Relaxed surfaces of Cs8Pb7SnO12 (Pm)

Miller indices refer to the conventional cell with roughly a = 14.0 Å, b = 6.3 Å, c = 9.2 Å, beta = 90.0°. A slab's termination, or an adsorbate's site, needn't be the most stable one. Unless it was free, the lattice is the bulk crystal's, which may come from another functional.

A (201) slab (16 Cs, 24 O, 14 Pb and 2 Sn atoms), relaxed in r2SCAN with the first 25 atoms held:
56
Lattice="6.3368 0 0 0 23.1038 0 0 0 28.0453" pbc="T T F"
Cs 3.168 11.876 12.149
O 0 12.091 12.104
Pb 3.168 1.668 12.304
Cs 0 17.351 12.613
O 1.609 3.085 12.844
O 4.728 3.085 12.844
O 1.606 14.733 12.836
O 4.731 14.733 12.836
O 3.168 17.376 12.809
Pb 0 13.557 13.685
Pb 3.168 19.273 13.833
Sn 0 6.36 14.031
Pb 3.168 15.606 14.082
Pb 0 2.661 14.212
Pb 3.168 8.317 14.33
O 0 4.625 15.13
O 1.526 7.149 15.174
O 4.81 7.149 15.174
O 1.566 18.744 15.181
O 4.771 18.744 15.181
Cs 3.168 4.522 15.413
Pb 0 20.163 15.717
O 3.168 9.757 15.921
Cs 0 10.055 15.894
Cs 3.168 22.901 16.155
Pb 3.168 11.473 8.181
Pb 3.168 0.813 8.769
Sn 0 21.748 8.894
O 1.631 11.486 9.619
O 4.706 11.486 9.619
O 1.531 22.841 9.793
O 4.806 22.841 9.793
Pb 0 12.911 10.093
Cs 3.168 20.263 10.081
Cs 0 2.441 10.186
O 0 20.26 10.236
O 3.168 2.433 10.266
Cs 3.168 15.688 10.543
Cs 0 9.416 10.953
Cs 3.168 5.03 11.411
Cs 0 22.123 12.315
Cs 0 16.851 16.673
Cs 3.168 12.413 17.135
Cs 0 6.139 17.535
O 0 19.406 17.746
Pb 3.168 8.925 17.934
Cs 3.168 19.486 17.932
Cs 0 1.531 18.103
O 3.168 1.714 18.104
O 1.544 10.353 18.416
O 4.793 10.353 18.416
O 1.597 22.112 18.449
O 4.74 22.112 18.449
Pb 0 20.954 19.366
Pb 3.168 0.163 19.571
Pb 0 10.321 19.859

A (20-1) slab (16 Cs, 24 O, 14 Pb and 2 Sn atoms), relaxed in r2SCAN with the first 26 atoms held:
56
Lattice="6.3368 0 0 0 23.3764 0 0 0 27.8827" pbc="T T F"
Cs 3.168 16.344 11.831
O 3.168 3.165 12.105
Cs 0 3.36 12.132
Sn 0 13.534 12.305
Cs 3.168 21.262 12.543
O 1.566 0.518 12.809
O 4.771 0.518 12.809
O 1.526 12.225 12.769
O 4.81 12.225 12.769
O 0 21.25 12.763
Pb 3.168 1.683 13.67
Pb 3.168 9.075 13.8
Pb 0 19.342 13.767
Pb 0 23.008 14.039
Pb 3.168 12.736 14.116
Pb 0 6.974 14.263
O 1.609 8.185 15.028
O 4.728 8.185 15.028
O 3.168 10.825 15.093
O 1.606 19.856 15.123
O 4.731 19.856 15.123
Cs 0 10.773 15.387
Pb 3.168 18.426 15.642
Cs 3.168 5.331 15.747
O 0 5.577 15.92
Cs 0 15.669 16.021
Pb 0 3.742 8.17
Pb 3.168 16.737 8.374
Pb 0 14.392 8.641
O 1.605 15.582 9.479
O 4.732 15.582 9.479
O 1.54 3.741 9.606
O 4.797 3.741 9.606
O 3.168 18.274 9.843
Cs 0 18.084 9.942
Pb 3.168 2.313 10.103
Cs 3.168 12.979 10.057
O 0 12.925 10.347
Cs 0 22.887 10.494
Cs 3.168 5.801 10.919
Cs 0 10.29 11.276
Cs 3.168 21.735 16.621
Cs 0 2.827 16.945
Cs 3.168 9.1 17.382
O 3.168 19.183 17.68
Cs 0 19.106 17.837
Sn 0 6.244 17.861
O 0 13.788 18.032
Cs 3.168 13.946 17.988
O 1.588 4.93 18.277
O 4.749 4.93 18.277
O 1.572 16.487 18.355
O 4.765 16.487 18.355
Pb 3.168 17.638 19.287
Pb 0 15.355 19.472
Pb 3.168 4.948 19.699

A (101) slab (16 Cs, 24 O, 14 Pb and 2 Sn atoms), relaxed in r2SCAN with the first 32 atoms held:
56
Lattice="6.3368 0 0 0 16.7841 0 0 0 34.4551" pbc="T T F"
O 1.526 3.497 13.145
O 4.81 3.497 13.145
O 1.606 11.426 13.493
O 4.731 11.426 13.493
Pb 0 10.034 13.897
Cs 0 13.967 14.163
O 3.168 13.925 14.355
O 3.168 5.703 14.725
Cs 0 5.992 14.8
Pb 3.168 11.83 14.959
Cs 0 1.887 15.101
Pb 3.168 15.367 15.957
Pb 3.168 4.275 16.366
Cs 3.168 7.865 16.731
O 1.566 14.415 17.05
O 4.771 14.415 17.05
O 1.609 5.428 17.351
O 4.728 5.428 17.351
Cs 0 11.988 17.738
Pb 0 15.572 18.031
Pb 0 4.569 18.498
Cs 3.168 1.219 19.365
Sn 0 8.114 19.57
Cs 3.168 13.941 19.653
O 0 14.159 19.683
O 0 6.11 20.022
Cs 3.168 5.918 20.254
Pb 3.168 9.856 20.51
O 1.526 8.472 20.912
O 4.81 8.472 20.912
O 1.606 16.401 21.26
O 4.731 16.401 21.26
Pb 3.168 9.19 8.03
O 1.646 9.02 9.439
O 4.691 9.02 9.439
Pb 0 10.284 10.193
Cs 0 6.591 10.286
Cs 3.168 12.978 11.624
Sn 0 2.882 11.819
O 0 9.065 11.958
Cs 3.168 8.832 12.13
O 0 1.006 12.49
Cs 3.168 0.956 12.549
Pb 3.168 4.846 12.711
Pb 0 15.036 21.689
Cs 0 2.154 21.759
O 3.168 2.239 21.947
Cs 0 11.073 22.271
O 3.168 10.806 22.457
Pb 3.168 0.29 22.72
Cs 0 6.869 22.809
Cs 3.168 13.287 24.051
Pb 3.168 9.614 24.238
O 1.526 10.896 24.972
O 4.81 10.896 24.972
Pb 0 10.746 26.38

A (10-1) slab (16 Cs, 24 O, 14 Pb and 2 Sn atoms), relaxed in r2SCAN with the first 32 atoms held:
56
Lattice="6.3368 0 0 0 16.9718 0 0 0 34.2433" pbc="T T F"
O 1.609 9.918 13.047
O 4.728 9.918 13.047
O 1.566 1.948 13.47
O 4.771 1.948 13.47
Pb 3.168 3.331 13.901
Cs 3.168 16.346 14.084
O 0 16.407 14.296
Cs 3.168 7.459 14.664
O 0 7.748 14.746
Pb 0 1.515 14.924
Cs 3.168 11.467 15.028
Pb 0 14.935 15.872
Sn 0 8.969 16.399
Cs 0 5.446 16.581
O 1.606 15.866 16.983
O 4.731 15.866 16.983
O 1.526 7.885 17.267
O 4.81 7.885 17.267
Cs 3.168 1.274 17.687
Pb 3.168 14.686 17.944
Pb 3.168 8.81 18.372
Cs 0 12.206 19.207
Pb 3.168 5.249 19.277
O 3.168 16.082 19.618
Cs 0 16.275 19.579
O 3.168 7.326 19.923
Cs 0 7.374 20.218
Pb 0 3.417 20.404
O 1.609 4.812 20.729
O 4.728 4.812 20.729
O 1.566 13.813 21.152
O 4.771 13.813 21.152
Pb 0 4.278 8.041
O 1.526 4.411 9.452
O 4.811 4.411 9.452
Pb 3.168 3.132 10.193
Cs 3.168 6.812 10.366
Cs 0 0.386 11.59
Pb 3.168 10.642 11.611
O 3.168 4.329 11.973
Cs 0 4.537 12.136
O 3.168 12.553 12.463
Pb 0 8.555 12.689
Cs 0 12.474 12.667
Cs 3.168 11.244 21.624
Pb 3.168 15.166 21.611
O 0 11.185 21.788
Cs 3.168 2.228 22.1
O 0 2.515 22.397
Pb 0 13.114 22.595
Cs 3.168 6.312 22.669
Cs 0 16.904 23.892
Sn 0 3.565 24.13
O 1.605 2.394 24.809
O 4.731 2.394 24.809
Pb 3.168 2.62 26.186

A (001) slab (16 Cs, 24 O, 14 Pb and 2 Sn atoms), relaxed in r2SCAN with the first 32 atoms held:
56
Lattice="6.3368 0 0 0 14.1347 0 0 0 34.3868" pbc="T T F"
Cs 3.168 1.994 12.185
O 0 2.16 12.33
O 3.168 11.842 12.764
Cs 0 12.043 12.986
Pb 3.168 9.747 13.351
Cs 3.168 5.546 14.177
Pb 0 1.78 14.452
O 1.609 10.169 14.807
O 4.728 10.169 14.807
O 1.606 3.166 14.879
O 4.731 3.166 14.879
Pb 0 8.821 15.293
Cs 3.168 12.546 15.628
Pb 3.168 2.698 16.327
Cs 0 4.92 16.836
O 3.168 4.78 16.973
O 0 9.271 17.413
Cs 3.168 8.983 17.501
Sn 0 11.194 18.137
Cs 0 1.303 18.735
Pb 3.168 5.104 19.104
O 1.566 3.709 19.494
O 4.771 3.709 19.494
O 1.526 10.756 19.455
O 4.81 10.756 19.455
Pb 3.168 12.133 19.879
Cs 0 8.335 20.205
Pb 0 4.135 20.949
Cs 3.168 1.882 21.408
O 0 2.048 21.553
O 3.168 11.73 21.988
Cs 0 11.931 22.209
Cs 3.168 9.666 7.905
O 0 9.665 8.124
Sn 0 11.496 8.871
Cs 0 1.422 9.481
Pb 3.168 5.011 9.535
O 1.541 11.036 10.229
O 4.796 11.036 10.229
O 1.643 3.882 10.398
O 4.694 3.882 10.398
Cs 0 8.571 10.638
Pb 3.168 12.393 10.673
Pb 0 4.263 11.839
Pb 3.168 9.641 22.531
Cs 3.168 5.298 23.61
Pb 0 1.54 23.665
O 1.53 10.057 23.972
O 4.807 10.057 23.972
O 1.588 2.91 24.103
O 4.749 2.91 24.103
Pb 0 8.921 24.825
Cs 3.168 12.521 24.81
Pb 3.168 2.451 25.614
O 3.168 4.44 26.209
Cs 0 4.465 26.277

A (312) slab (32 Cs, 48 O, 28 Pb and 4 Sn atoms), relaxed in r2SCAN with the first 74 atoms held:
112
Lattice="15.6749 0 0 -0.2035 17.9393 0 0 0 32.6392" pbc="T T F"
Pb 2.291 5.815 12.381
O 0.171 6.32 12.457
O 7.823 15.297 12.48
Cs 5.138 8.492 12.606
O 10.633 13.846 12.706
O 7.979 6.775 12.847
Cs 1.008 9.153 12.754
O 0.035 15.848 12.82
O 5.398 16.941 12.829
O 7.936 3.884 13.884
O 13.255 5.158 13.943
O 5.354 14.191 13.896
O 2.661 7.141 14.063
Cs 12.314 11.842 14.07
Pb 4.267 12.304 14.066
Cs 8.201 12.428 14.189
O 5.452 5.642 14.296
O 13.108 14.682 14.312
Pb 10.994 15.185 14.381
Cs 2.89 15.973 14.533
Cs 1.161 2.408 14.583
Pb 14.705 16.072 14.712
Pb 7.57 5.84 14.775
Pb 9.188 2.55 15.023
Sn 0.686 12.774 15.023
Cs 5.292 2.696 15.178
Cs 7.047 16.256 15.169
Pb 12.842 3.518 15.319
O 10.722 4.023 15.395
O 2.699 13.001 15.418
Cs 0.015 6.195 15.544
Pb 3.912 6.36 15.636
O 5.51 11.549 15.644
Cs 11.559 6.856 15.691
O 2.856 4.478 15.785
O 10.587 13.551 15.758
O 0.274 14.645 15.767
O 2.813 1.588 16.821
O 0.231 11.894 16.834
O 8.131 2.862 16.881
O 13.212 4.844 17.001
Cs 7.19 9.545 17.008
Pb 14.818 10.008 17.004
Cs 3.077 10.132 17.127
O 0.328 3.345 17.234
O 7.985 12.385 17.25
Pb 5.87 12.889 17.319
Cs 11.713 0.111 17.521
Cs 13.441 13.677 17.471
Pb 2.447 3.544 17.713
Pb 9.581 13.776 17.65
Pb 4.064 0.253 17.961
Sn 11.238 10.477 17.961
Cs 0.169 0.399 18.116
Cs 1.923 13.96 18.107
Pb 7.719 1.222 18.257
O 5.599 1.727 18.333
O 13.251 10.704 18.356
Cs 10.566 3.899 18.482
Pb 14.464 4.064 18.573
Cs 6.436 4.56 18.629
O 0.386 9.253 18.582
O 13.407 2.182 18.723
O 5.463 11.255 18.696
O 10.826 12.348 18.705
O 3.008 0.565 19.819
O 10.782 9.598 19.772
O 13.161 17.231 19.759
O 8.089 2.548 19.939
Cs 2.067 7.249 19.946
Cs 13.629 7.835 20.065
O 10.88 1.049 20.172
O 2.861 10.089 20.188
Pb 0.747 10.593 20.257
Pb 14.379 17.461 8.518
Sn 11.167 0.062 9.632
O 0.123 16.544 9.795
O 13.07 17.736 10.115
O 10.766 1.58 10.869
Cs 1.788 14.421 10.906
Pb 9.445 14.694 11.07
O 10.522 16.588 11.154
Pb 4.531 0.046 11.316
O 2.933 7.455 11.286
Cs 13.192 14.885 11.255
Cs 6.17 5.039 11.598
Pb 0.357 17.653 11.656
Cs 8.402 0.416 11.848
O 2.52 17.121 11.793
Pb 14.041 5.445 11.974
Cs 10.131 4.728 12.101
Sn 5.853 15.019 12.073
Cs 12.439 0.66 12.759
Cs 6.335 15.681 19.975
Cs 8.61 11.678 20.553
Pb 12.944 1.333 20.668
Pb 4.67 10.976 20.66
Cs 10.323 15.99 20.758
O 0.308 17.179 20.89
Pb 14.313 15.967 20.976
Pb 2.492 16.688 20.979
Cs 12.592 11.305 21.082
Cs 5.569 1.42 21.416
O 0.133 8.947 21.371
O 8.026 17.718 21.538
Pb 9.281 1.681 21.57
Cs 1.238 1.923 21.758
O 8.056 14.651 21.801
O 5.38 16.5 22.611
O 2.693 17.795 22.849
Pb 7.62 16.2 23.159
Pb 4.043 16.827 24.157

A (31-2) slab (32 Cs, 48 O, 28 Pb and 4 Sn atoms), relaxed in r2SCAN with the first 73 atoms held:
112
Lattice="15.6749 0 0 0.4056 18.1117 0 0 0 32.5221" pbc="T T F"
Pb 7.469 0.866 12.343
O 5.351 0.355 12.426
Cs 10.72 16.316 12.586
O 5.558 8.925 12.743
O 0.478 10.85 12.731
Cs 6.589 15.671 12.729
O 10.837 7.688 12.806
O 13.559 18.012 12.815
O 13.111 2.804 13.823
O 10.79 10.59 13.793
O 2.755 1.537 13.9
Cs 2.127 12.97 13.936
Pb 9.785 12.483 14.01
O 8.241 17.661 14.042
Cs 13.645 12.286 14.065
O 10.621 1.053 14.254
O 2.903 10.133 14.251
Sn 0.89 9.696 14.382
Cs 6.335 4.324 14.474
Cs 8.404 8.805 14.526
Pb 4.47 8.657 14.619
Pb 12.741 0.863 14.727
Pb 6.074 11.957 14.797
Pb 14.363 4.155 14.944
Cs 10.465 4.028 15.084
Cs 12.517 8.554 15.069
O 0.227 2.687 15.336
Pb 2.346 3.198 15.253
O 8.188 11.774 15.271
Cs 5.191 0.537 15.496
Pb 9.086 0.352 15.602
O 11.029 13.182 15.641
Cs 1.466 18.003 15.639
O 8.03 2.232 15.725
O 5.713 10.019 15.716
O 0.434 11.256 15.653
O 7.987 5.136 16.733
O 5.667 12.922 16.703
O 13.306 3.868 16.81
Cs 12.678 15.302 16.846
Pb 4.661 14.815 16.92
O 2.712 1.882 16.952
Cs 8.521 14.617 16.975
O 5.498 3.384 17.164
O 13.454 12.465 17.161
Sn 11.441 12.028 17.291
Cs 1.211 6.656 17.384
Cs 3.281 11.137 17.436
Pb 15.021 10.988 17.528
Pb 7.617 3.195 17.637
Pb 0.95 14.289 17.707
Pb 9.239 6.487 17.854
Cs 5.342 6.36 17.994
Cs 7.394 10.886 17.979
O 10.779 5.019 18.246
Pb 12.897 5.53 18.163
O 3.065 14.106 18.181
Cs 0.068 2.868 18.405
Cs 11.612 2.223 18.549
Pb 3.963 2.684 18.512
O 2.907 4.564 18.635
O 0.59 12.351 18.626
O 10.986 13.588 18.563
O 5.906 15.513 18.551
O 2.864 7.468 19.643
O 0.543 15.254 19.613
O 8.182 6.2 19.72
Cs 7.555 17.634 19.756
O 13.263 4.213 19.862
Cs 3.398 16.949 19.885
O 0.374 5.716 20.074
O 8.331 14.797 20.071
Sn 6.318 14.36 20.201
Pb 4.403 6.934 8.596
Pb 0.626 6.561 9.433
O 2.855 6.896 9.95
O 5.638 8.096 9.89
O 0.226 5.041 10.833
Cs 7.258 10.351 10.795
O 0.241 8.119 11.026
Cs 2.937 9.682 11.121
Pb 14.938 10.048 11.065
O 8.486 17.311 11.261
Cs 11.379 1.656 11.563
Pb 9.639 6.429 11.646
Sn 5.963 7.201 11.711
O 8 7.708 11.722
Pb 3.553 1.25 11.94
Cs 13.684 6.428 11.93
Pb 11.258 9.722 11.872
Cs 15.334 2.085 12.014
O 13.303 9.489 12.445
Cs 1.993 6.105 12.629
Cs 11.685 9.031 19.805
Cs 14.086 13.09 20.471
Pb 10.183 13.963 20.526
Pb 2.439 5.44 20.569
Cs 15.691 8.722 20.607
O 5.683 7.539 20.753
Pb 7.861 8.045 20.834
Pb 4.01 8.744 20.856
Cs 2.389 13.474 20.868
O 5.716 15.92 21.247
Cs 10.741 5.375 21.328
O 13.401 7.009 21.414
Pb 14.451 5.106 21.482
O 13.425 10.09 21.617
Cs 6.411 4.88 21.68
O 10.747 8.251 22.467
O 8.053 6.979 22.729
Pb 12.987 8.562 23.001
Pb 9.407 7.961 24.018

A (11-1) slab (24 Cs, 36 O, 21 Pb and 3 Sn atoms), relaxed in r2SCAN with the first 40 atoms held:
84
Lattice="11.191 0 0 -3.4466 15.1019 0 0 0 32.5033" pbc="T T F"
Pb 7.487 11.491 12.961
Cs -1.773 14.947 13.078
Cs 6.127 7.549 13.447
O 3.011 6.382 13.621
Cs 4.547 3.854 13.679
O 1.321 13.9 13.717
O 8.649 5.777 13.837
Cs 8.873 0.806 13.894
O 6.915 13.338 13.923
Cs 3.825 12.156 14.13
Cs 0.58 4.749 14.537
Pb 2.514 8.206 14.655
Cs -0.167 11.989 15.37
Pb 1.633 15.066 15.534
O -0.003 0.637 15.657
Pb 8.055 5.042 15.806
O 4.257 8.183 15.943
O 1.189 7.317 16.103
Pb 7.223 13.666 16.056
O -0.449 14.808 16.128
O 5.141 14.248 16.339
O 6.789 6.73 16.37
Pb -0.89 7.892 16.382
O 2.146 13.234 16.599
Pb 1.75 1.392 16.659
O 9.797 5.816 16.793
Sn 4.835 6.515 16.995
Cs 6.567 9.586 17.111
Pb 3.898 13.331 17.85
Cs 9.276 1.685 17.966
Cs 2.539 9.389 18.335
O -0.577 8.222 18.509
O 1.179 0.638 18.605
Cs 0.959 5.694 18.567
O 5.061 7.617 18.725
O 6.773 0.076 18.811
Cs 5.285 2.646 18.782
Cs 0.236 13.996 19.019
Cs 8.183 6.589 19.425
Pb -1.074 10.046 19.543
Cs 1.957 12.836 8.354
O 4.794 11.876 8.911
O -0.812 11.702 8.978
Cs 7.505 10.66 9.127
Cs -2.093 14.178 9.057
Pb 6.225 5.806 9.757
Pb 5.179 13.144 10.542
Cs 3.431 10.121 10.608
Pb 0.491 3.397 10.79
O 0.128 13.973 10.792
O 7.876 6.188 11.002
Pb -0.436 11.83 11.04
O 3.071 12.948 11.241
O 4.885 5.758 11.344
O -2.545 12.473 11.424
Pb 2.729 6.177 11.5
O 2.212 4.037 11.763
O -0.701 4.83 11.752
O 5.721 11.307 11.769
Pb 1.904 14.7 11.762
Cs -1.108 7.831 12.148
Sn 8.468 4.594 12.192
Pb 1.444 1.899 20.341
Cs 7.478 13.775 20.351
O 7.567 2.428 20.678
Pb 4.466 6.795 20.679
O 10.481 1.659 20.767
O 0.69 10.071 20.778
Pb 7.051 0.292 20.937
O 8.873 9.063 21.006
O 4.895 0.722 21.118
O 3.238 8.527 21.183
Pb 6.794 9.704 21.47
O 1.961 0.143 21.58
Pb 9.256 3.041 21.738
O 6.208 7.558 21.672
Sn 1.286 8.391 21.926
Cs 3.001 11.385 21.877
Pb 3.675 0.292 22.755
Cs 8.505 7.267 23.346
Cs -1.118 10.755 23.389
O 1.671 9.546 23.506
O 7.228 9.755 23.522
Cs 4.448 8.582 24.13

A (011) slab (16 Cs, 24 O, 14 Pb and 2 Sn atoms), relaxed in r2SCAN with the first 24 atoms held:
56
Lattice="11.191 0 0 0.1416 14.134 0 0 0 26.3868" pbc="T T F"
Pb 10.811 9.892 11.407
Pb 5.222 11.385 11.401
O 0.138 11.974 11.749
O 8.649 3.292 11.819
O 3.011 3.935 11.826
O 5.734 9.298 11.767
O 8.729 10.339 11.874
O 3.139 10.938 11.87
Cs 0.58 2.086 12.121
Cs 6.127 5.09 12.066
Pb 7.487 8.956 12.974
Pb 1.892 12.336 12.951
Pb 8.055 1.922 13.413
Pb 2.514 5.288 13.427
Cs 3.825 9.176 14.301
Cs 9.418 12.159 14.279
O 6.789 3.311 14.526
O 1.189 3.954 14.478
O 6.915 10.357 14.515
O 1.321 10.956 14.516
O 9.797 2.307 14.607
O 4.257 4.821 14.628
Pb 10.301 4.397 14.939
Sn 4.835 2.892 15.038
Pb 6.246 4.754 8.015
Pb 0.483 2.064 8.168
Cs 7.553 9.48 9.108
Cs 1.956 11.775 9.098
O 2.226 2.376 9.253
O 7.892 4.702 9.322
O 10.482 10.356 9.382
O 4.886 10.874 9.385
O 10.494 3.131 9.537
O 4.904 4.125 9.471
Pb 2.744 4.47 9.764
Sn 8.468 2.777 9.865
Cs 3.498 8.545 10.218
Cs 9.072 12.732 10.193
Cs 4.537 1.486 10.977
Cs 10.127 5.78 10.996
Cs 11.025 8.534 15.418
Cs 5.425 12.836 15.394
Cs 0.882 1.548 16.111
Cs 6.502 5.73 16.162
Pb 7.177 9.837 16.585
Pb 1.584 11.518 16.575
O 5.015 10.186 16.909
O 10.612 11.168 16.898
O 5.136 3.354 16.957
O 10.658 3.923 16.96
O 2.089 9.431 17.12
O 7.689 11.93 17.097
Cs 8.034 2.461 17.288
Cs 2.381 4.758 17.252
Pb 9.404 12.208 18.243
Pb 3.806 9.17 18.27

A (11-2) slab (24 Cs, 36 O, 21 Pb and 3 Sn atoms), relaxed in r2SCAN with the first 38 atoms held:
84
Lattice="15.4902 0 0 5.0823 14.8281 0 0 0 29.0424" pbc="T T F"
O 16.112 2.497 12.219
Pb 14.207 3.541 12.278
Cs 11.079 9.503 12.61
Pb 12.523 13.089 12.638
Cs 11.725 0.169 12.729
Cs 10.374 5.35 12.764
Pb 14.619 7.263 12.878
Cs 16.083 10.879 12.853
Pb 7.892 2.029 13.151
O 5.981 3.064 13.225
Cs 3.893 8.539 13.42
O 6.869 0.144 13.514
O 14.537 0.086 13.561
O 8.79 7.682 13.659
O 16.548 7.719 13.738
Pb 19.407 12.748 13.688
Pb 0.968 1.055 13.785
Cs 2.069 4.798 13.862
O 12.113 11.913 14.413
O 17.507 13.012 14.724
Cs 7.093 5.255 15.248
O 8.145 2.372 15.284
Pb 8.205 9.032 15.274
O 15.85 2.381 15.383
O 10.133 10.028 15.523
O 17.829 9.957 15.516
Sn 10.358 12.079 15.469
Cs 5.338 1.509 15.647
O 3.214 7.025 15.816
Pb 16.799 8.069 15.875
Pb 10.033 2.788 16.235
Cs 13.671 14.03 16.207
Cs 14.318 4.697 16.326
Cs 12.967 9.878 16.36
Cs 13.593 0.579 16.45
Pb 17.211 11.791 16.475
Pb 10.484 6.556 16.748
O 8.573 7.592 16.822
Cs 14.984 9.67 8.509
O 16.044 7.091 8.721
Pb 9.441 8.627 9.096
Cs 13.541 5.951 9.393
Cs 16.709 4.109 9.656
Pb 9.946 12.441 9.652
Pb 18.747 11.536 9.906
O 14.015 3.193 10.216
O 17.367 10.04 10.181
O 8.192 13.438 10.187
Cs 15.151 0.445 10.295
O 9.273 10.302 10.267
Pb 16.986 7.696 10.478
O 9.326 7.314 10.762
O 15.004 8.469 11.17
Pb 5.752 4.434 11.644
O 18.386 12.645 11.686
Cs 4.314 0.519 11.83
O 10.614 12.639 11.781
O 15.334 5.465 11.922
Sn 7.672 7.601 11.954
Cs 7.626 11.725 12.208
O 7.392 5.543 12.258
Cs 6.682 13.17 16.814
O 1.813 4.568 16.871
O 9.375 4.641 17.099
Pb 1.499 2.381 17.223
Cs 4.855 9.547 17.249
O 19.163 12.287 17.242
O 11.356 12.242 17.34
Pb 3.429 5.704 17.455
O 9.507 1.592 17.929
O 15.177 2.777 18.402
Sn 7.649 2.219 18.652
O 10.642 6.868 18.824
Cs 9.476 9.575 18.806
O 6.102 11.469 18.845
O 5.078 14.641 18.78
O 7.264 0.057 18.896
Pb 10.983 13.345 19.131
Cs 7.863 5.877 19.272
Pb 4.363 12.497 19.367
Cs 11.049 4.149 19.689
Pb 14.969 1.404 19.985
O 8.504 2.824 20.325
Cs 9.699 0.347 20.599

A (110) slab (16 Cs, 24 O, 14 Pb and 2 Sn atoms), relaxed in r2SCAN with the first 22 atoms held:
56
Lattice="9.224 0 0 0.1717 15.4892 0 0 0 27.7355" pbc="T T F"
Pb 2.036 4.228 11.733
Cs 5.229 12.157 11.815
O 9.133 4.547 11.876
Sn 1.167 12.875 12.137
Pb 8.512 6.454 12.731
O 0.466 14.637 12.927
Cs 4.379 7.142 13.039
Pb 7.575 15.071 13.122
Cs 3.268 15.46 13.296
O 2.489 12.635 13.703
O 2.442 4.841 13.763
O 7.059 5.403 13.972
O 7.073 13.188 14.041
Cs 7.865 10.373 14.488
Pb 2.897 10.703 14.636
Cs 8.993 3.124 14.71
O 5.01 11.047 14.79
Pb 3.892 3.795 15.011
Pb 5.622 12.951 15.644
O 4.521 5.693 15.862
Cs 0.557 13.603 15.936
Pb 6.648 6.015 16.006
Cs 7.698 12.711 8.52
O 7.589 15.483 8.48
Cs 8.757 5.785 8.905
Pb 2.968 13.275 8.879
O 4.983 13.587 8.976
O 8.434 8.406 9.264
Pb 5.723 0.108 9.648
Pb 4.775 6.256 9.6
O 4.838 8.33 9.798
Cs 0.253 0.651 10.093
Cs 1.882 8.973 10.147
Pb 6.91 8.784 10.618
O 2.908 6.061 10.775
O 2.565 13.829 10.896
O 6.797 6.557 11.212
O 6.999 14.44 11.185
Cs 6.376 3.625 11.782
Cs 1.756 6.655 15.978
O 2.182 3.674 16.541
O 2.447 11.447 16.583
O 7.53 4.183 16.979
O 7.139 11.967 16.977
Pb 2.292 1.446 17.128
Cs 6.522 1.311 17.587
Cs 5.074 9.584 17.62
O 0.235 1.908 17.97
Sn 1.431 10.295 17.998
Pb 0.181 3.99 18.147
O 3.833 1.806 18.47
O 0.491 12.088 18.711
Cs 4.141 4.447 18.825
Pb 7.682 12.276 18.986
O 2.99 10.326 19.19
Cs 3.145 13.081 19.322

A (010) slab (16 Cs, 24 O, 14 Pb and 2 Sn atoms), relaxed in r2SCAN with the first 24 atoms held:
56
Lattice="9.224 0 0 0.1717 14.1337 0 0 0 29.1362" pbc="T T F"
Cs 7.694 1.495 12.968
Pb 2.725 1.857 12.968
O 4.838 2.234 12.968
Pb 5.45 4.322 12.968
Cs 0.386 5.035 12.968
Cs 6.327 8.512 12.968
Pb 2.036 8.895 12.968
O 9.133 9.245 12.968
Pb 8.512 11.335 12.968
Cs 4.379 12.088 12.968
O 6.901 3.882 14.527
O 7.059 10.884 14.53
O 2.318 3.239 14.609
O 2.442 10.285 14.57
Cs 5.057 2.031 16.136
Sn 0.995 2.817 16.136
O 0.294 4.749 16.136
Pb 7.403 5.224 16.136
Cs 3.097 5.65 16.136
Cs 8.993 9.106 16.136
Pb 3.892 9.841 16.136
O 4.521 11.921 16.136
Pb 6.648 12.274 16.136
Cs 1.713 12.7 16.136
Cs 3.065 6.038 8.319
O 2.522 9.051 8.621
O 5.587 4.775 8.813
Cs 1.957 11.869 8.882
O 4.658 11.469 9.444
O 0.109 4.97 9.628
Pb 6.649 11.944 9.579
Cs 5.059 2.336 9.719
Cs 9.311 8.566 9.845
Sn 0.417 3.056 9.927
Pb 7.043 5.577 10.043
Pb 4.027 9.324 10.029
O 1.899 3.142 11.296
O 2.557 10.287 11.405
O 6.98 10.951 11.393
O 7.037 3.85 11.475
O 2.498 3.024 17.456
O 2.374 10.214 17.742
O 7.113 10.852 17.664
O 7.079 3.959 17.855
Cs 7.7 1.288 18.875
O 3.962 5.015 19.134
Cs 0.408 5.632 19.074
O 9.07 8.727 19.145
Cs 6.022 8.08 19.224
O 5.057 2.293 19.387
Cs 4.569 12.126 19.369
Pb 3.014 3.057 19.55
Pb 1.801 9.365 19.602
Pb 8.168 10.936 19.578
Pb 5.926 4.28 19.713
O 6.414 10.446 20.501
